Relaxed crystal structures

RhHfO2(BO3) (P-421m), relaxed in r2SCAN:
{"group": "P-42_1m", "cell": {"a": 4.663, "c": 8.82}, "sites": [["Rh", "2c", 0, 0.5, 0.0803], ["Hf", "2c", 0, 0.5, 0.7455], ["B", "2c", 0, 0.5, 0.3682], ["O", "2c", 0, 0.5, 0.5181], ["O", "4e", 0.1743, 0.6743, 0.2769], ["O", "4e", 0.2018, 0.7018, 0.9049]]}

RhHfO2(BO3) (Pna21), relaxed in r2SCAN:
{"group": "Pna2_1", "cell": {"a": 5.447, "b": 4.762, "c": 12.023}, "sites": [["Rh", "4a", 0.6413, 0.0044, 0], ["Hf", "4a", 0.2247, 0.0288, 0.8161], ["B", "4a", 0.2049, 0.0125, 0.1404], ["O", "4a", 0.2142, 0.2994, 0.1508], ["O", "4a", 0.307, 0.8684, 0.0515], ["O", "4a", 0.0928, 0.8512, 0.2203], ["O", "4a", 0.9481, 0.1852, 0.9285], ["O", "4a", 0.5549, 0.8405, 0.8501]]}

RhHfO2(BO3) (Pc), relaxed in r2SCAN:
{"group": "Pc", "cell": {"a": 24.275, "b": 4.781, "c": 5.402, "beta": 96.17}, "sites": [["Rh", "2a", 0, 0.7567, 0.641], ["Rh", "2a", 0.1448, 0.2493, 0.3456], ["Rh", "2a", 0.2892, 0.7498, 0.0462], ["Rh", "2a", 0.4336, 0.2483, 0.7463], ["Hf", "2a", 0.9076, 0.7798, 0.1812], ["Hf", "2a", 0.8023, 0.7701, 0.549], ["Hf", "2a", 0.6969, 0.7727, 0.0754], ["Hf", "2a", 0.5906, 0.7708, 0.4498], ["B", "2a", 0.0723, 0.7485, 0.2439], ["B", "2a", 0.217, 0.2495, 0.946], ["B", "2a", 0.3616, 0.7495, 0.6469], ["B", "2a", 0.5034, 0.2599, 0.3376], ["O", "2a", 0.0729, 0.0367, 0.2445], ["O", "2a", 0.0283, 0.6049, 0.3259], ["O", "2a", 0.1146, 0.5999, 0.1574], ["O", "2a", 0.217, 0.5379, 0.946], ["O", "2a", 0.1743, 0.1029, 0.0322], ["O", "2a", 0.2597, 0.1027, 0.8595], ["O", "2a", 0.3613, 0.0386, 0.647], ["O", "2a", 0.3188, 0.603, 0.7328], ["O", "2a", 0.4042, 0.603, 0.56], ["O", "2a", 0.5085, 0.5477, 0.3461], ["O", "2a", 0.4608, 0.114, 0.4267], ["O", "2a", 0.5436, 0.1034, 0.2442], ["O", "2a", 0.9638, 0.9367, 0.9259], ["O", "2a", 0.9244, 0.5934, 0.5307], ["O", "2a", 0.8566, 0.9445, 0.8753], ["O", "2a", 0.8258, 0.5878, 0.2213], ["O", "2a", 0.7506, 0.9497, 0.7979], ["O", "2a", 0.7221, 0.581, 0.4238], ["O", "2a", 0.645, 0.9544, 0.7764], ["O", "2a", 0.6168, 0.5753, 0.136]]}

RhHfO2(BO3) (Cc), relaxed in r2SCAN:
{"group": "Cc", "cell": {"a": 12.033, "b": 4.854, "c": 5.404, "beta": 89.09}, "sites": [["Rh", "4a", 0, 0.7565, 0.641], ["Hf", "4a", 0.8138, 0.7704, 0.2465], ["B", "4a", 0.1409, 0.7492, 0.1953], ["O", "4a", 0.1521, 0.0319, 0.2053], ["O", "4a", 0.052, 0.6133, 0.3043], ["O", "4a", 0.2183, 0.5815, 0.0798], ["O", "4a", 0.9211, 0.9447, 0.9439], ["O", "4a", 0.8635, 0.5541, 0.5519]]}

RhHfO2(BO3) (P-1), relaxed in r2SCAN:
{"group": "P-1", "cell": {"a": 5.499, "b": 4.803, "c": 6.697, "alpha": 65.89, "beta": 91.64, "gamma": 92.94}, "sites": [["Rh", "2i", 0.1663, 0.8938, 0.2146], ["Hf", "2i", 0.7129, 0.4366, 0.1673], ["B", "2i", 0.7411, 0.7457, 0.5054], ["O", "2i", 0.4456, 0.2047, 0.0739], ["O", "2i", 0.9565, 0.2389, 0.0268], ["O", "2i", 0.754, 0.0413, 0.4896], ["O", "2i", 0.8471, 0.6766, 0.3461], ["O", "2i", 0.6344, 0.5059, 0.6732]]}

RhHfO2(BO3) (P21/c), relaxed in r2SCAN:
{"group": "P2_1/n", "cell": {"a": 4.834, "b": 5.377, "c": 12.187, "beta": 88.19}, "sites": [["Rh", "4e", 0.7416, 0.6724, 0.8542], ["Hf", "4e", 0.2893, 0.2043, 0.834], ["B", "4e", 0.7762, 0.2427, 0.0049], ["O", "4e", 0.0597, 0.2432, -0.0022], ["O", "4e", 0.6212, 0.3456, 0.9226], ["O", "4e", 0.6234, 0.1409, 0.0902], ["O", "4e", 0.9397, -0.015, 0.7761], ["O", "4e", 0.0739, 0.5098, 0.8012]]}

RhHfO2(BO3) (Cc), relaxed in r2SCAN:
{"group": "Cc", "cell": {"a": 13.008, "b": 4.766, "c": 5.65, "beta": 71.92}, "sites": [["Rh", "4a", 0, 0.764, 0.641], ["Hf", "4a", 0.7962, 0.7413, 0.0823], ["B", "4a", 0.1364, 0.7393, 0.1144], ["O", "4a", 0.1435, 0.0287, 0.0994], ["O", "4a", 0.0552, 0.5953, 0.2821], ["O", "4a", 0.2224, 0.5936, 0.9517], ["O", "4a", 0.9403, 0.92, -0.0069], ["O", "4a", 0.8474, 0.5962, 0.7276]]}

RhHfO2(BO3) (P21/c), relaxed in r2SCAN:
{"group": "P2_1/c", "cell": {"a": 12.549, "b": 4.899, "c": 5.444, "beta": 106.54}, "sites": [["Rh", "4e", 0.0981, 0.0168, 0.9024], ["Hf", "4e", 0.4009, 0.9833, 0.2021], ["B", "4e", 0.239, 0.0004, 0.5564], ["O", "4e", 0.0522, 0.1375, 0.2079], ["O", "4e", 0.2598, 0.2812, 0.5769], ["O", "4e", 0.1601, 0.8566, 0.6173], ["O", "4e", 0.3267, 0.8542, 0.4985], ["O", "4e", 0.5201, 0.7429, 0.4937]]}

RhHfO2(BO3) (Pc), relaxed in r2SCAN:
{"group": "Pc", "cell": {"a": 12.16, "b": 4.767, "c": 5.413, "beta": 96.66}, "sites": [["Rh", "2a", 0, 0.2438, 0], ["Rh", "2a", 0.2895, 0.2479, 0.9399], ["Hf", "2a", 0.6034, 0.2307, 0.8934], ["Hf", "2a", 0.8155, 0.2197, 0.3673], ["B", "2a", 0.1449, 0.2512, 0.4687], ["B", "2a", 0.4294, 0.2595, 0.4178], ["O", "2a", 0.0567, 0.395, 0.3431], ["O", "2a", 0.1454, 0.0381, 0.9684], ["O", "2a", 0.2293, 0.3996, 0.5979], ["O", "2a", 0.3438, 0.114, 0.2865], ["O", "2a", 0.439, 0.452, 0.9136], ["O", "2a", 0.5094, 0.1024, 0.552], ["O", "2a", 0.6513, 0.4159, 0.2355], ["O", "2a", 0.7134, 0.0537, 0.6244], ["O", "2a", 0.8486, 0.4065, 0.035], ["O", "2a", 0.9276, 0.0634, 0.679]]}
